Relaxed structures: amorphous Al40Ta40Ti20 oxide

A learned potential made each cell by melting and quenching, and DFT then relaxed it at 0 K.

A cell of the glass, with its volume free (Al13O66Ta13Ti7), relaxed in r2SCAN+rVV10:
99
Lattice="10.5946 0 0 0 10.5946 0 0 0 10.5946" pbc="T T T"
O 3.181 0.489 0.199
Ti 5.854 3.329 0.248
O 9.397 7.907 0.32
O 7.599 3.501 0.43
O 2.777 4.618 0.367
O 1.246 2.702 0.598
O 5.857 10.09 0.819
Ti 9.573 10.123 1.013
O 1.592 6.626 1.087
O 4.428 6.897 1.089
O 8.392 1.005 1.305
Ta 0.818 4.471 1.305
Ti 2.052 1.304 1.384
O 0.495 0.289 1.555
Al 3.507 5.484 1.712
Ta 4.624 8.685 1.651
O 4.918 4.273 1.793
O 7.148 6.432 1.841
O 5.929 1.995 1.892
O 9.956 5.756 2.043
O 8.053 9.29 2.047
Ta 8.827 7.213 2.078
O 2.866 8.944 2.141
Ta 8.289 2.901 2.155
O 10.089 3.304 2.246
Al 1.514 7.869 2.31
Ta 6.875 0.163 2.532
O 10.519 8.601 2.491
O 3.148 1.98 2.644
O 2.085 4.718 2.739
Al 4.657 2.804 2.878
O 7.399 4.262 3.006
O 5.077 10.108 3.095
Ta 5.983 5.651 3.242
O 5.601 7.786 3.218
O 3.973 5.937 3.481
O 7.748 1.676 3.568
O 1.377 7.02 3.868
O 8.753 7.577 3.953
O 5.109 3.707 4.307
Ti 2.364 5.615 4.448
O 7.055 10.257 4.445
O 9.646 10.453 4.434
Ta 10.43 8.801 4.539
Ti 5.625 8.951 4.779
O 6.73 5.926 4.853
O 1.504 9.367 5.019
O 9.3 2.592 5.229
O 1.504 4.089 5.16
Ti 8.382 0.942 5.285
O 9.59 5.535 5.457
Al 8.082 6.967 5.533
O 3.826 8.183 5.483
O 6.762 8.218 5.836
Ta 10.415 3.873 5.929
Al 2.931 9.83 5.942
O 2.448 0.944 6.013
Al 4.89 4.046 5.997
O 4.762 10.395 5.956
O 3.754 5.449 6.079
O 9.713 8.017 6.119
O 6.966 1.571 6.436
O 1.477 6.617 6.441
O 4.366 2.524 6.784
O 9.194 0.414 6.98
Al 10.292 6.529 6.954
Ta 3.204 7.124 6.994
O 6.171 4.526 7.098
Ta 5.449 0.966 7.241
O 0.521 2.423 7.231
O 8.029 6.514 7.3
Ta 2.415 1.947 7.567
O 2.76 8.993 7.604
O 10.253 4.801 7.651
O 5.08 7.119 7.935
O 2.744 3.645 8.346
Ta 6.571 5.811 8.336
O 3.735 0.683 8.439
Ta 10.028 1.077 8.467
O 10.291 7.24 8.611
O 6.024 10.23 8.557
O 1.346 0.624 8.713
O 2.662 6.429 8.878
Al 5.604 8.554 8.928
O 9.258 2.644 9.12
Al 9.547 4.356 9.191
Al 2.614 9.915 9.266
Al 3.403 4.837 9.386
Al 8.706 7.266 9.418
O 6.998 7.678 9.434
O 8.177 5.461 9.493
O 5.238 4.79 9.63
O 5.552 1.956 9.736
O 9.54 10.407 9.786
Ti 1.144 7.082 9.877
O 4.235 9.06 9.946
Al 4.901 0.319 10.095
O 1.502 8.762 10.062
O 0.181 5.098 10.198

A cell of the glass, with its volume free (Al13O64Ta13Ti6), relaxed in r2SCAN+rVV10:
96
Lattice="10.8559 0 0 0 10.8559 0 0 0 10.8559" pbc="T T T"
Ti 8.662 5.559 0.203
Al 8.248 0.908 0.282
O 5.149 4.229 0.374
Ta 0.158 7.818 0.363
O 9.71 3.957 0.742
O 5.579 6.789 0.786
O 7.057 1.977 1.002
Ti 5.352 2.447 1.037
O 9.79 1.122 1.195
O 5.043 0.107 1.317
O 9.437 7.09 1.377
O 1.122 3.489 1.453
Ta 0.663 0.122 1.557
O 10.666 9.391 1.589
O 7.532 5.526 1.743
O 1.578 7.584 1.686
O 3.57 2.072 1.817
O 3.396 5.239 2.127
Al 2.712 3.591 2.226
Ta 5.501 5.455 2.21
Ta 10.133 2.892 2.292
O 2.303 10.348 2.321
O 5.355 3.653 2.799
Al 8.346 6.893 2.777
Ta 3.943 0.229 2.905
O 4.554 7.073 3.026
O 0.574 1.52 3.114
O 8.459 2.369 3.124
Ta 2.53 6.813 3.066
O 7.213 8.216 3.163
O 5.552 1.303 3.718
O 10.245 3.993 3.723
O 1.24 5.729 3.711
O 4.674 9.538 3.72
O 2.684 3.385 3.962
O 6.466 5.946 3.951
O 9.3 6.658 4.156
O 8.028 10.711 4.198
Ta 7.308 1.629 4.347
Ta 5.742 8.08 4.257
O 3.061 1.04 4.418
Al 10.53 5.547 4.449
Al 1.616 2.083 4.532
Ti 4.461 2.843 4.716
O 2.667 7.769 4.699
O 6.583 3.331 5.096
O 4.362 4.474 5.546
Ti 6.064 5.105 5.609
O 5.038 6.984 5.787
O 6.293 9.322 5.855
Al 7.845 10.197 5.862
O 0.865 2.579 5.963
O 10.796 5.264 6.132
O 7.725 1.093 6.239
O 4.647 1.904 6.255
Al 3.352 7.396 6.254
Al 10.848 3.664 6.941
O 7.04 5.298 7.082
O 1.935 7.038 7.336
O 9.169 3.27 7.416
Al 5.446 9.354 7.45
O 8.657 9.786 7.373
Al 0.387 6.202 7.54
O 3.82 8.647 7.473
O 10.577 1.007 7.647
Ti 8.839 1.416 7.812
O 9.804 7.169 7.886
Ta 4.892 1.994 8.134
O 6.719 2.587 8.144
Al 7.687 4.048 8.097
O 1.419 9.869 8.201
O 5.463 0.008 8.343
O 2.909 1.354 8.325
O 6.63 8.353 8.32
O 0.538 4.641 8.396
O 4.247 3.689 8.493
Al 2.296 8.421 8.47
Ta 8.688 8.37 8.697
Ta 1.258 0.767 8.8
O 4.641 6.257 9.153
O 8.708 1.33 9.532
O 0.612 2.478 9.718
O 8.012 4.652 9.698
Al 4.106 4.727 9.849
Ta 5.786 7.455 9.935
O 1.575 7.879 9.96
O 9.882 8.938 10.001
O 7.791 7.178 10.075
O 4.973 1.661 10.185
O 4.729 9.004 10.162
Ta 0.689 4.188 10.382
O 2.454 4.722 10.416
Ti 5.544 10.67 10.408
O 10.593 5.993 10.45
O 1.324 0.204 10.688
O 7.272 10.324 10.68

A cell of the glass, with its volume free (Al13O66Ta13Ti7), relaxed in r2SCAN+rVV10:
99
Lattice="10.6144 0 0 0 10.6144 0 0 0 10.6144" pbc="T T T"
Al 4.194 9.627 0.133
Al 6.097 1.709 0.251
O 2.445 9.747 0.334
O 8.628 3.848 0.474
Ta 2.391 4.393 0.613
O 5.109 0.397 0.737
O 3.596 2.995 0.822
O 2.763 6.324 1.104
O 0.75 0.919 1.189
O 0.621 3.907 1.176
Al 6.896 4.598 1.206
O 9.802 8.392 1.174
O 6.396 7.244 1.294
O 6.203 2.944 1.502
Ta 4.504 7.036 1.846
O 5.231 5.17 1.953
O 4.526 9.001 2.036
O 10.227 5.957 2.234
Ta 9.737 4.081 2.347
O 7.04 0.27 2.593
Ta 4.578 3.34 2.641
O 9.005 2.253 2.7
O 2.839 4.25 2.7
O 7.825 4.967 2.677
Ti 5.35 10.552 2.736
Ti 10.186 7.647 2.768
Ta 0.219 1.092 2.953
O 4.483 1.527 3.229
O 0.536 2.987 3.443
O 9.52 10.491 3.441
O 1.209 7.865 3.495
O 3.796 7.058 3.612
Al 8.161 1.048 3.779
O 1.613 0.622 4.107
Al 1.877 3.855 4.067
O 9.035 7.5 4.245
O 4.906 4.013 4.369
O 9.566 4.646 4.361
Ta 7.779 5.636 4.584
O 6.424 6.936 4.633
O 5.463 9.939 4.602
O 1.354 5.364 4.694
Ta 2.348 7.126 4.862
O 6.904 1.493 4.979
O 2.747 2.906 5.211
O 9.21 1.816 5.426
Al 6.067 8.476 5.39
O 7.2 4.163 5.494
Al 2.246 1.241 5.607
Al 5.495 0.75 5.73
O 2.466 8.733 5.783
Ti 10.464 5.28 5.91
O 10.308 9.745 5.874
O 3.514 5.861 5.997
Al 7.746 2.622 6.146
Ti 4.243 3.963 6.105
O 0.536 7.05 6.197
Ta 9.513 8.13 6.17
O 7.592 8.918 6.248
O 8.784 6.103 6.291
O 3.652 0.471 6.445
Al 10.048 0.74 6.524
O 5.239 2.381 6.594
O 4.862 8.244 6.578
O 1.01 1.437 6.841
O 0.338 4.063 7.108
Al 4.612 6.634 7.301
O 6.093 0.281 7.413
O 5.143 4.859 7.512
Ti 3.166 9.122 7.457
O 3.204 3.091 7.649
O 8.837 0.464 7.801
O 8.103 3.068 7.896
Ti 7.542 9.862 7.949
O 9.316 8.285 8.057
Ta 4.276 1.423 8.196
Ti 1.382 2.973 8.206
O 3.209 7.391 8.203
O 1.754 9.759 8.323
O 6.005 6.956 8.397
O 4.253 10.22 8.962
O 2.53 1.497 9.206
Al 5.153 4.415 9.211
O 10.579 1.985 9.337
O 5.338 2.566 9.407
O 1.498 4.154 9.521
Ta 8.819 2.624 9.551
O 7.205 9.092 9.614
O 3.689 5.21 9.796
O 1.085 7.171 9.837
O 10.264 9.897 9.832
Al 2.894 6.891 9.866
Ta 10.061 7.999 9.93
Ta 1.277 0.196 10.011
O 8.617 6.709 10.021
Ta 6.801 7.237 10.013
O 7.682 1.357 10.219
O 6.44 5.103 10.191
O 4.359 7.822 10.503

A cell of the glass, with its volume free (Al13O64Ta13Ti6), relaxed in r2SCAN+rVV10:
96
Lattice="10.4524 0 0 0 10.4524 0 0 0 10.4524" pbc="T T T"
Ta 1.284 4.661 0.012
O 5.902 8.517 0.02
O 8.332 3.35 0.126
Al 6.278 6.725 0.311
O 3.735 9.56 0.287
Al 8.664 0.469 0.66
O 4.684 4.419 0.757
O 10.096 1.446 0.932
O 0.934 7.763 0.864
O 1.746 3.19 1.132
O 5.401 0.767 1.263
O 10.127 5.039 1.326
O 7.335 5.796 1.474
O 4.889 6.864 1.505
O 1.69 10.307 1.529
O 2.134 5.801 1.555
Ta 8.338 4.126 1.728
Ti 1.146 1.56 1.786
O 9.191 7.582 1.787
Ta 5.064 9.264 1.778
O 8.08 0.714 2.312
Ta 3.891 5.44 2.257
O 6.739 3.194 2.447
Ta 0.387 6.557 2.517
Al 6.449 1.318 2.645
O 6.633 8.362 2.653
O 3.579 8.816 2.747
Al 7.736 6.994 2.85
O 9.356 3.146 3.158
O 4.444 3.954 3.288
O 5.588 10.369 3.445
O 1.01 5.023 3.526
O 9.066 5.937 3.546
O 1.038 1.742 3.651
O 1.227 7.661 3.763
Al 8.856 1.513 3.862
O 6.554 5.941 3.97
O 3.659 6.39 3.962
O 7.119 1.846 4.348
Ti 5.978 3.638 4.351
Al 6.372 9.009 4.374
Ta 2.92 8.291 4.543
O 9.483 10.37 4.459
Ta 0.517 3.594 4.579
O 2.189 10.059 4.691
O 8.031 7.935 4.779
O 4.943 8.162 5.029
Al 5.19 6.373 5.11
Ta 0.735 0.554 5.448
O 4.955 2.255 5.416
O 2.14 3.48 5.431
O 7.454 4.113 5.407
Ta 8.22 5.794 5.372
O 9.905 2.118 5.467
O 4.841 4.745 5.68
O 9.958 4.821 5.73
O 6.986 10.048 5.666
Al 6.35 1.216 5.826
Al 8.662 9.349 5.779
Al 3.765 3.437 6.054
O 2.521 7.971 6.324
O 6.563 6.439 6.41
O 10.295 9.72 6.625
O 1.789 1.263 6.88
O 7.109 1.827 7.216
O 8.854 6.469 7.16
O 1.347 5.895 7.394
O 8.245 8.893 7.643
Ti 10.161 5.251 7.707
O 3.572 3.264 7.779
O 5.498 8.28 7.842
Al 1.837 7.503 7.851
Ta 7.06 7.385 8.001
O 8.98 3.868 8.086
Al 9.724 9.76 8.394
O 9.43 1.061 8.515
Ta 2.274 2.042 8.598
O 4.864 0.226 8.65
Ta 8.069 2.34 8.687
O 0.497 8.399 8.829
O 0.979 3.341 9.011
O 2.99 8.153 9.031
O 5.985 3.031 9.216
O 5.754 5.915 9.225
Al 4.619 8.978 9.195
O 1.575 0.347 9.337
Ti 4.65 4.385 9.445
O 10.401 5.909 9.534
O 2.856 5.141 9.591
O 7.927 7.08 9.766
Ti 5.347 1.381 9.892
O 3.584 2.126 9.989
O 7.334 1.012 10.068
O 9.303 9.476 10.235
Ti 9.632 7.602 10.381
Ta 1.87 9.254 10.401

A cell of the glass, with its volume free (Al13O66Ta13Ti7), relaxed in r2SCAN+rVV10:
99
Lattice="10.728 0 0 0 10.728 0 0 0 10.728" pbc="T T T"
O 7.351 1.775 0.16
O 3.761 5.746 0.372
O 8.94 7.767 0.368
Ta 10.226 9.198 0.47
O 0.765 0.073 0.58
O 9.743 4.268 0.706
O 1.285 2.934 0.843
Al 8.71 2.761 0.877
O 5.673 3.691 0.94
Ta 2.372 4.672 0.927
O 5.293 0.829 1.023
O 6.717 9.038 1.093
Ta 7.299 0.08 1.271
O 0.646 8.301 1.61
O 6.799 6.249 1.654
O 4.236 7.993 1.661
Ta 0.844 1.373 1.833
O 1.241 5.777 1.832
O 9.755 1.79 1.928
Ta 7.909 7.655 1.971
Al 6.414 4.638 2.184
O 3.351 3.723 2.256
O 7.963 3.793 2.329
O 8.992 9.595 2.26
Al 9.538 4.681 2.429
Al 4.462 0.842 2.63
O 9.396 6.443 2.691
O 2.695 1.051 2.823
Al 0.409 7.063 2.856
O 7.455 0.782 2.972
Al 5.017 8.403 3.116
O 5.089 10.129 3.367
O 0.459 0.38 3.528
O 6.826 8.274 3.531
O 5.273 2.18 3.561
O 10.714 4.135 3.594
O 5.426 4.903 3.627
Ti 4.148 3.697 3.83
Al 9.848 9.992 3.791
O 10.497 8.386 4.094
Al 6.854 1.747 4.301
O 1.354 6.469 4.374
Al 2.036 0.391 4.499
O 2.207 9.361 4.65
O 2.618 3.892 4.815
O 4.758 8.123 4.86
O 8.194 2.501 5.117
Ti 6.248 9.443 5.065
Ta 0.889 4.63 5.185
O 3.58 0.85 5.307
Ti 1.175 8.138 5.328
O 9.235 10.656 5.326
O 6.333 0.534 5.505
O 1.001 0.947 5.945
O 10.086 5.822 5.912
O 7.651 8.821 5.947
O 10.591 3.186 6.046
Ta 9.545 1.667 6.166
O 5.682 2.808 6.388
Al 4.236 8.104 6.516
Ta 4.733 1.193 6.703
O 2.544 7.744 6.8
O 0.104 8.765 6.759
O 5.054 9.72 6.909
O 1.683 4.693 7.027
Ti 8.973 9.275 7.135
O 7.491 5.069 7.342
O 5.349 7.079 7.335
Al 7.074 3.311 7.426
O 3.138 2.066 7.5
Ta 9.409 5.975 7.606
Ti 1.373 0.913 7.718
O 8.285 2.062 7.672
O 10.093 0.459 7.85
O 8.634 7.673 7.955
O 4.182 4.841 8.121
O 2.13 10.114 8.18
Ti 5.827 5.674 8.273
O 0.345 6.673 8.339
O 7.72 10.239 8.299
Ta 2.642 3.808 8.355
Ta 1.446 8.206 8.409
Al 5.956 9.978 8.495
O 5.392 0.949 8.627
O 9.695 4.47 8.689
O 1.064 2.471 8.751
O 6.276 3.516 9.001
Al 8.777 0.876 9.093
O 0.04 9.029 9.427
O 2.772 7.736 9.66
O 5.163 9.021 9.665
O 1.622 4.728 9.792
Ti 10.692 3.596 9.901
O 5.898 6.451 9.872
O 9.577 2.167 10.045
O 3.625 2.962 10.053
Ta 5.4 2.462 10.348
Ta 4.454 7.53 10.59
O 8.76 10.531 10.656

A cell of the glass, with its volume free (Al13O64Ta13Ti6), relaxed in r2SCAN+rVV10:
96
Lattice="10.5652 0 0 0 10.5652 0 0 0 10.5652" pbc="T T T"
Al 9.298 8.105 0.156
O 1.642 0.017 0.335
Ta 10.239 2.403 0.341
O 9.143 6.319 0.337
Ta 3.466 6.676 0.318
O 8.289 9.664 0.424
Ta 6.335 2.76 0.847
Al 4.944 9.913 0.766
O 2.493 5.133 0.873
O 4.75 8.087 0.854
O 1.496 2.608 1.008
O 2.09 7.956 1.016
O 7.228 4.29 1.326
O 10.128 0.923 1.481
O 3.848 0.47 1.607
O 9.792 3.808 1.567
O 4.671 3.215 1.691
Al 8.211 5.668 1.704
O 10.074 8.549 1.754
Ta 2.149 0.989 1.882
Al 9.174 10.098 1.913
O 4.438 5.988 2.04
O 7.12 6.975 2.132
O 7.063 1.614 2.297
O 5.971 9.583 2.31
Ta 3.346 4.342 2.433
Ti 5.57 7.598 2.647
Ta 1.107 8.394 2.932
O 1.678 10.154 3.12
O 9.086 5.454 3.242
O 2.837 2.365 3.301
O 1.522 4.615 3.283
Ta 10.363 3.929 3.391
O 8.456 10.086 3.474
Ta 6.581 0.363 3.624
O 2.353 7.216 3.721
O 10.36 2.107 3.849
O 4.75 0.476 4.153
O 3.832 4.758 4.273
O 10.481 8.495 4.309
O 5.259 7.771 4.43
O 8.211 7.315 4.599
Ti 3.609 1.632 4.833
O 6.463 5.007 4.846
O 9.269 3.907 5.04
O 7.345 1.768 5.062
Ta 8.183 5.531 5.122
Ti 2.481 5.996 5.14
O 6.837 9.754 5.139
Ta 8.727 9.008 5.331
Ti 9.273 1.89 5.452
O 0.726 5.724 5.523
O 4.857 2.627 5.723
Al 4.982 4.457 5.74
O 9.509 0.154 5.825
O 2.297 0.868 5.818
Al 5.72 8.563 5.996
O 3.701 5.344 6.601
O 2.359 7.32 6.59
O 0.309 2.367 6.712
Al 6.641 2.429 6.678
O 10.068 8.298 6.745
Al 0.634 6.957 6.789
O 7.454 8.361 6.775
O 4.645 9.858 6.813
O 8.606 5.658 6.979
O 8.39 2.567 7.134
O 6.047 4.085 7.2
O 5.274 7.434 7.395
Ti 1.597 1.114 7.462
Al 3.68 6.744 7.781
O 6.375 1.186 7.996
Al 9.821 2.79 8.061
O 1.228 9.99 8.111
O 3.271 1.453 8.195
O 0.228 6.251 8.344
Al 6.853 7.767 8.337
Al 10.07 9.184 8.26
Ta 4.709 0.219 8.375
O 9.005 10.554 8.433
Al 5.774 4.796 8.784
Ta 9.065 5.819 8.881
O 7.019 6.043 9.02
O 8.629 7.879 8.998
O 6.335 9.35 9.097
O 0.328 1.893 9.171
O 2.797 7.54 9.194
O 9.487 3.99 9.347
O 4.344 5.739 9.312
Ta 7.562 0.276 9.54
O 5.853 3.361 9.732
O 0.163 8.616 9.808
O 3.835 9.844 9.786
Ti 1.929 9.147 9.871
O 8.231 1.896 10.422
O 5.831 0.775 10.549
